Relaxed surfaces of AgZnGaTe3 (C2221)

Miller indices refer to the conventional cell with roughly a = 18.2 Å, b = 6.2 Å, c = 6.2 Å. A slab's termination, or an adsorbate's site, needn't be the most stable one. Unless it was free, the lattice is the bulk crystal's, which may come from another functional.

A (310) slab (6 Ag, 6 Ga, 18 Te and 6 Zn atoms), relaxed in r2SCAN+rVV10:
36
Lattice="6.1849 0 0 0 13.0908 0 0 0 25.4067" pbc="T T F"
Te 1.629 0.798 6.643
Te 1.412 9.204 7.14
Te 1.549 4.972 7.272
Ga 2.7 2.722 7.834
Ag 2.574 11.616 7.78
Zn 2.741 7.182 8.027
Ag 0.443 0.54 9.108
Zn 6.177 4.845 9.406
Ga 0.102 9.338 9.367
Te 4.764 11.493 9.431
Te 4.672 2.667 9.507
Te 4.835 7.105 9.513
Te 1.712 0.498 11.582
Te 1.513 4.732 11.602
Ag 3.06 6.998 11.621
Te 1.596 9.325 11.553
Ga 3.213 11.417 11.572
Zn 3.201 2.683 11.734
Zn 0.108 0.392 13.673
Te 4.804 2.576 13.825
Ga 0.121 4.748 13.835
Ag 6.152 9.167 13.785
Te 4.606 11.433 13.805
Te 4.688 6.841 13.853
Te 1.58 0.407 15.9
Te 1.742 9.06 15.893
Te 1.672 4.672 15.975
Ga 3.195 6.827 16.04
Zn 3.085 11.321 16.001
Ag 3.535 2.535 16.298
Zn 5.833 8.983 17.379
Ga 5.792 0.353 17.572
Ag 5.666 4.55 17.626
Te 4.641 11.193 18.135
Te 4.505 6.961 18.267
Te 4.721 2.277 18.763

A (310) slab (6 Ag, 6 Ga, 18 Te and 6 Zn atoms), relaxed in r2SCAN+rVV10:
36
Lattice="6.1849 0 0 0 13.0908 0 0 0 25.4333" pbc="T T F"
Te 4.955 7.057 6.845
Te 4.383 2.844 7.034
Te 4.531 11.284 7.239
Ag 5.712 0.623 7.827
Zn 5.79 4.8 7.855
Ga 5.873 9.177 7.908
Ag 3.357 6.914 9.082
Zn 3.279 2.652 9.359
Ga 3.109 11.435 9.447
Te 1.669 0.514 9.513
Te 1.597 4.775 9.514
Te 1.719 9.169 9.477
Zn 0.07 0.393 11.619
Te 4.795 2.595 11.565
Te 4.684 6.856 11.574
Te 4.619 11.383 11.611
Ga 0.109 4.769 11.688
Ag 0.034 9.138 11.684
Ag 3.126 2.503 13.75
Ga 3.201 6.871 13.745
Te 1.527 0.257 13.822
Zn 3.162 11.247 13.814
Te 1.591 4.784 13.86
Te 1.703 9.046 13.868
Te 4.69 6.866 15.919
Te 4.762 11.126 15.921
Ga 0.016 0.205 15.986
Te 4.811 2.471 15.956
Zn 0.187 8.988 16.075
Ag 0.265 4.726 16.352
Ga 2.78 2.463 17.526
Zn 2.698 6.841 17.578
Ag 2.619 11.018 17.606
Te 1.439 0.356 18.194
Te 1.291 8.796 18.4
Te 1.862 4.583 18.589

A (011) slab (10 Ag, 10 Ga, 30 Te and 10 Zn atoms), relaxed in r2SCAN+rVV10:
60
Lattice="8.8171 0 0 0 18.1681 0 0 0 23.4148" pbc="T T F"
Te 4.45 9.166 6.641
Te 8.649 3.214 6.7
Te 4.137 14.996 7.147
Te 8.639 8.918 7.308
Te 8.793 15.1 7.272
Te 4.295 3.036 7.374
Ga 6.419 10.166 7.831
Zn 1.904 4.14 7.86
Zn 6.635 4.217 7.898
Ag 2.251 10.122 7.87
Ag 6.405 16.234 7.917
Ga 2.121 16.294 7.984
Ag 4.27 7.984 9.115
Ag 8.616 2.022 9.166
Te 6.454 12.211 9.412
Zn 4.264 13.731 9.448
Te 2.001 0.21 9.497
Te 2.094 6.148 9.489
Zn 8.685 13.698 9.482
Te 6.471 0.189 9.581
Ga 4.261 1.601 9.565
Te 6.471 6.177 9.585
Ga 8.71 7.578 9.554
Te 2.081 12.219 9.596
Te 4.195 3.184 11.709
Te 8.681 3.184 11.706
Zn 6.438 4.625 11.707
Zn 2.029 4.726 11.707
Te 4.155 9.114 11.692
Te 8.721 9.114 11.723
Ga 2.029 10.679 11.707
Ag 6.438 10.666 11.707
Te 4.345 15.163 11.7
Te 8.531 15.163 11.714
Ag 2.029 16.68 11.707
Ga 6.438 16.79 11.707
Te 6.405 0.189 13.834
Ga 8.615 1.601 13.849
Te 6.404 6.177 13.83
Te 1.978 12.219 13.819
Te 2.058 0.21 13.918
Te 1.965 6.148 13.926
Ga 4.166 7.578 13.861
Zn 4.191 13.698 13.933
Te 6.422 12.211 14.003
Zn 8.611 13.731 13.967
Ag 4.259 2.022 14.249
Ag 8.606 7.984 14.3
Ga 1.938 16.294 15.431
Zn 6.241 4.217 15.517
Ag 1.808 10.122 15.544
Ag 6.471 16.234 15.498
Zn 2.154 4.14 15.555
Ga 6.456 10.166 15.584
Te 8.581 3.036 16.041
Te 4.236 8.918 16.107
Te 4.083 15.1 16.143
Te 8.739 14.996 16.268
Te 4.226 3.214 16.715
Te 8.426 9.166 16.774

A (100) slab (4 Ag, 4 Ga, 12 Te and 4 Zn atoms), relaxed in r2SCAN+rVV10:
24
Lattice="6.1849 0 0 0 6.2839 0 0 0 32.4408" pbc="T T F"
Te 1.225 1.612 8.502
Te 4.96 4.672 8.502
Zn 3.092 0 8.674
Ag 3.092 3.142 9.914
Ga 0 0 10.208
Te 4.592 1.518 11.663
Te 1.593 4.766 11.663
Ga 3.092 0 13.197
Ag 0 3.142 13.228
Te 1.624 1.527 14.754
Te 4.561 4.756 14.754
Zn 0 0 16.183
Zn 3.092 3.142 16.257
Te 4.717 1.615 17.687
Te 1.468 4.669 17.687
Ag 3.092 0 19.213
Ga 0 3.142 19.244
Te 1.5 1.624 20.778
Te 4.685 4.66 20.778
Ga 3.092 3.142 22.233
Ag 0 0 22.527
Zn 0 3.142 23.767
Te 4.317 1.53 23.939
Te 1.868 4.754 23.939

A (301) slab (10 Ag, 10 Ga, 30 Te and 10 Zn atoms), relaxed in r2SCAN+rVV10 with the first 12 atoms held:
60
Lattice="6.2839 0 0 0 25.9684 0 0 0 23.2672" pbc="T T F"
Te 1.612 20.866 11.527
Te 1.504 3.588 11.634
Ag 3.142 5.803 11.581
Zn 3.142 10.124 11.588
Ga 3.142 14.415 11.626
Te 1.638 16.572 11.634
Ga 3.142 18.729 11.641
Te 1.53 25.121 11.601
Ag 3.142 1.373 11.686
Te 1.53 8.023 11.666
Te 1.612 12.278 11.74
Zn 3.142 23.02 11.679
Te 1.68 12.175 6.916
Te 1.62 16.404 6.9
Te 1.237 20.568 7.082
Te 1.256 25.095 7.105
Te 1.415 3.711 7.229
Te 1.476 7.956 7.274
Ag 2.635 1.328 7.823
Ga 2.76 10.058 7.93
Ga 2.74 14.359 7.851
Zn 2.594 18.619 7.948
Ag 2.557 22.824 7.862
Zn 2.718 5.745 8.016
Ag 0.271 12.23 9.335
Ag 0.165 16.623 9.261
Zn 6.278 20.962 9.3
Ga 0.053 25.165 9.331
Ga 0.055 3.468 9.425
Te 4.836 5.697 9.425
Te 4.794 1.359 9.458
Zn 0.018 7.85 9.537
Te 4.765 10.055 9.487
Te 4.708 14.371 9.487
Te 4.68 18.764 9.515
Te 4.709 23.058 9.548
Te 4.709 10.086 13.719
Zn 0.018 25.294 13.73
Te 4.836 1.479 13.843
Ga 0.055 3.708 13.842
Te 4.794 5.817 13.809
Te 4.68 14.38 13.752
Te 4.708 18.773 13.78
Te 4.765 23.089 13.78
Ga 0.053 7.979 13.936
Ag 0.271 20.914 13.932
Zn 6.278 12.182 13.967
Ag 0.165 16.521 14.006
Zn 2.718 1.43 15.251
Zn 2.594 14.525 15.319
Ga 2.76 23.086 15.337
Ag 2.635 5.848 15.445
Ag 2.557 10.32 15.405
Ga 2.74 18.785 15.416
Te 1.415 3.464 16.038
Te 1.476 25.188 15.993
Te 1.256 8.049 16.162
Te 1.237 12.576 16.186
Te 1.62 16.74 16.367
Te 1.68 20.969 16.351

A (201) slab (4 Ag, 4 Ga, 12 Te and 4 Zn atoms), relaxed in r2SCAN+rVV10 with the first 10 atoms held:
24
Lattice="6.2839 0 0 -3.142 10.9897 0 0 0 24.105" pbc="T T F"
Te 1.638 2.611 10.141
Ga 3.142 4.724 10.573
Te 1.612 6.841 10.882
Zn 3.142 8.923 11.455
Te 4.672 0.009 11.793
Ag 0 2.169 12.312
Te 4.646 4.351 12.697
Ag 0 6.533 13.082
Te -1.612 8.693 13.602
Zn 0 10.769 13.94
Te 4.05 0.926 7.233
Ag 2.998 10.592 7.995
Te 4.479 5.133 8.358
Ag -0.505 2.665 8.469
Zn -0.432 6.981 9.352
Te -1.489 9.371 9.448
Ga 3.219 0.545 9.646
Te 1.708 1.897 14.459
Ga 3.2 4.091 14.904
Ga 2.639 8.261 15.107
Te 1.462 6.039 15.481
Zn 5.815 1.615 15.798
Te 1.447 10.302 16.122
Te 4.801 3.681 16.845
